Relaxed crystal structures

GeSb2O6 (P312), relaxed in r2SCAN+rVV10:
{"group": "P312", "cell": {"a": 5.117, "c": 4.857}, "sites": [["Ge", "1a", 0, 0, 0], ["Sb", "1c", "1/3", "2/3", 0], ["Sb", "1f", "2/3", "1/3", 0.5], ["O", "6l", 0.0281, 0.3214, 0.219]]}

GeSbAsO6 (P3), relaxed in r2SCAN+rVV10:
{"group": "P3", "cell": {"a": 5.092, "c": 4.775}, "sites": [["Ge", "1b", "1/3", "2/3", 0.5], ["Sb", "1c", "2/3", "1/3", 0.5231], ["As", "1a", 0, 0, 0.9498], ["O", "3d", 0.3276, -0.0096, 0.7531], ["O", "3d", 0.6175, -0.0097, 0.3113]]}

SbO2(OH)·H2O (Pc), relaxed in r2SCAN+rVV10:
{"group": "Pc", "cell": {"a": 6.453, "b": 4.637, "c": 5.425, "beta": 123.98}, "sites": [["Sb", "2a", 0.984, 0.7418, 0.991], ["O", "2a", 0.8825, 0.9174, 0.2361], ["O", "2a", 0.1253, 0.5782, 0.7803], ["O", "2a", 0.3458, 0.9227, 0.2629], ["O", "2a", 0.6379, 0.6016, 0.7323], ["H", "2a", 0.4615, 0.8083, 0.4526], ["H", "2a", 0.3246, 0.1236, 0.3064], ["H", "2a", 0.6415, 0.4034, 0.6761]]}

SbO2(OH)·H2O (P21), relaxed in r2SCAN+rVV10:
{"group": "P2_1", "cell": {"a": 6.428, "b": 4.629, "c": 5.432, "beta": 123.69}, "sites": [["Sb", "2a", 0.9826, 0.75, 0.7354], ["O", "2a", 0.8751, 0.9312, -0.0236], ["O", "2a", 0.1196, 0.5907, 0.5201], ["O", "2a", 0.3442, 0.9324, 0.0078], ["O", "2a", 0.6365, 0.6089, 0.4831], ["H", "2a", 0.4554, 0.8195, 0.197], ["H", "2a", 0.322, 0.1332, 0.0518], ["H", "2a", 0.6388, 0.4056, 0.4387]]}

NaSbO2(OH)2 (C2/c), relaxed in r2SCAN+rVV10:
{"group": "C2/c", "cell": {"a": 9.618, "b": 6.758, "c": 5.422, "beta": 102.35}, "sites": [["Sb", "4e", 0, 0.8899, 0.25], ["Na", "4e", 0, 0.3875, 0.25], ["O", "8f", 0.109, 0.1008, 0.107], ["O", "8f", 0.1186, 0.6733, 0.1618], ["H", "8f", 0.2194, 0.6684, 0.2495]]}

NaSbO2(OH)2 (C2/m), relaxed in r2SCAN+rVV10:
{"group": "C2/m", "cell": {"a": 9.521, "b": 3.066, "c": 6.023, "beta": 94.79}, "sites": [["Sb", "2a", 0, 0, 0], ["Na", "2d", 0, 0.5, 0.5], ["O", "4i", 0.1112, 0.5, 0.1443], ["O", "4i", 0.1115, 0, 0.7374], ["H", "4i", 0.2137, 0, 0.7834]]}

NaSbO2(OH)2 (P-1), relaxed in r2SCAN+rVV10:
{"group": "P-1", "cell": {"a": 4.919, "b": 3.065, "c": 6.024, "alpha": 90.11, "beta": 95.1, "gamma": 75.24}, "sites": [["Sb", "1a", 0, 0, 0], ["Na", "1g", 0, 0.5, 0.5], ["O", "2i", 0.2222, 0.4116, 0.1461], ["O", "2i", 0.2242, 0.9134, 0.7392], ["H", "2i", 0.4266, 0.7793, 0.7844]]}

AuSbO4 (P2/m), relaxed in r2SCAN+rVV10:
{"group": "P2/m", "cell": {"a": 6.39, "b": 3.019, "c": 5.303, "beta": 128.82}, "sites": [["Sb", "1a", 0, 0, 0], ["Au", "1e", 0.5, 0.5, 0], ["O", "2m", 0.3773, 0, 0.1263], ["O", "2n", 0.1121, 0.5, 0.3026]]}

SnSb2O6(OH)2 (C2/m), relaxed in r2SCAN+rVV10:
{"group": "C2/m", "cell": {"a": 18.524, "b": 3.125, "c": 4.776, "beta": 95.24}, "sites": [["Sn", "2a", 0, 0, 0], ["Sb", "4i", 0.1312, 0.5, 0.5363], ["O", "4i", 0.0718, 0, 0.6925], ["O", "4i", 0.0529, 0.5, 0.2062], ["O", "4i", 0.1742, 0, 0.3668], ["O", "4i", 0.1937, 0.5, 0.8768], ["H", "4i", 0.2445, 0.5, 0.8342]]}

TiSb2O6(OH)2 (C2/m), relaxed in r2SCAN+rVV10:
{"group": "C2/m", "cell": {"a": 18.458, "b": 3.053, "c": 4.714, "beta": 95.07}, "sites": [["Ti", "2a", 0, 0, 0], ["Sb", "4i", 0.1287, 0.5, 0.5374], ["O", "4i", 0.0693, 0, 0.7034], ["O", "4i", 0.0493, 0.5, 0.199], ["O", "4i", 0.1724, 0, 0.3612], ["O", "4i", 0.1929, 0.5, 0.8773], ["H", "4i", 0.2436, 0.5, 0.8314]]}

AgSbO2(OH)2 (C2/m), relaxed in rev-vdW-DF2:
{"group": "C2/m", "cell": {"a": 9.589, "b": 3.085, "c": 6.518, "beta": 96.53}, "sites": [["Sb", "2a", 0, 0, 0], ["Ag", "2d", 0, 0.5, 0.5], ["O", "4i", 0.1147, 0.5, 0.1361], ["O", "4i", 0.11, 0, 0.7558], ["H", "4i", 0.2147, 0, 0.7967]]}

NaSbO2(OH)2 (P21/c), relaxed in r2SCAN+rVV10:
{"group": "P2_1/c", "cell": {"a": 6.202, "b": 5.007, "c": 5.4, "beta": 107.91}, "sites": [["Sb", "2a", 0, 0, 0], ["Na", "2d", 0.5, 0, 0.5], ["O", "4e", 0.896, 0.1931, 0.6671], ["O", "4e", 0.3225, 0.129, 0.0747], ["H", "4e", 0.3522, 1.0574, 0.9217]]}

NaSbO3·H2O (C2/m), relaxed in r2SCAN+rVV10:
{"group": "C2/m", "cell": {"a": 5.33, "b": 9.269, "c": 7.808, "beta": 115.21}, "sites": [["Sb", "4g", 0, 0.3349, 0], ["Na", "4i", 0.1939, 0, 0.309], ["O", "4i", 0.4779, 0, 0.1562], ["O", "8j", 0.9072, 0.1919, 0.1579], ["O", "4h", 0, 0.6714, 0.5], ["H", "8j", 0.4897, 0.2333, 0.3958]]}

CuSbS2 (Pnma), relaxed in rev-vdW-DF2:
{"group": "Pnma", "cell": {"a": 7.617, "b": 4.009, "c": 10.877}, "sites": [["Sb", "4c", 0.2686, 0.25, -0.0179], ["Cu", "4c", 0.9175, 0.75, 0.2534], ["S", "4c", 0.5263, 0.25, 0.1323], ["S", "4c", 0.1622, 0.75, 0.1346]]}

CuSbS2 (Pnma), relaxed in rev-vdW-DF2:
{"group": "Pnma", "cell": {"a": 6.09, "b": 3.807, "c": 14.403}, "sites": [["Sb", "4c", 0.2264, 0.25, 0.0612], ["Cu", "4c", 0.7481, 0.75, 0.1727], ["S", "4c", 0.6251, 0.25, 0.097], ["S", "4c", 0.1238, 0.75, 0.1772]]}

LiSbS2 (Pnma), relaxed in rev-vdW-DF2:
{"group": "Pnma", "cell": {"a": 5.962, "b": 3.892, "c": 15.237}, "sites": [["Sb", "4c", 0.2326, 0.25, 0.0593], ["Li", "4c", 0.7344, 0.75, 0.1761], ["S", "4c", 0.6378, 0.25, 0.0866], ["S", "4c", 0.1488, 0.75, 0.1675]]}

LiSbSeS (Pnma), relaxed in r2SCAN+rVV10:
{"group": "Pnma", "cell": {"a": 6.029, "b": 3.96, "c": 15.767}, "sites": [["Sb", "4c", 0.2346, 0.25, 0.0572], ["Li", "4c", 0.7089, 0.75, 0.1685], ["S", "4c", 0.6303, 0.25, 0.0837], ["Se", "4c", 0.1438, 0.75, 0.1677]]}

LiSbSeS (Cc), relaxed in r2SCAN+rVV10:
{"group": "Cc", "cell": {"a": 7.963, "b": 8.001, "c": 6.911, "beta": 125.62}, "sites": [["Sb", "4a", 0, 0.106, 0.25], ["Li", "4a", 0.0294, 0.6262, 0.2799], ["Se", "4a", 0.2559, 0.8914, 0.247], ["S", "4a", 0.7709, 0.8962, 0.2388]]}

LiSbSeS (Pnma), relaxed in r2SCAN+rVV10:
{"group": "Pnma", "cell": {"a": 6.156, "b": 3.957, "c": 15.353}, "sites": [["Sb", "4c", 0.2317, 0.25, 0.0605], ["Li", "4c", 0.7579, 0.75, 0.1833], ["Se", "4c", 0.642, 0.25, 0.0887], ["S", "4c", 0.1525, 0.75, 0.1656]]}
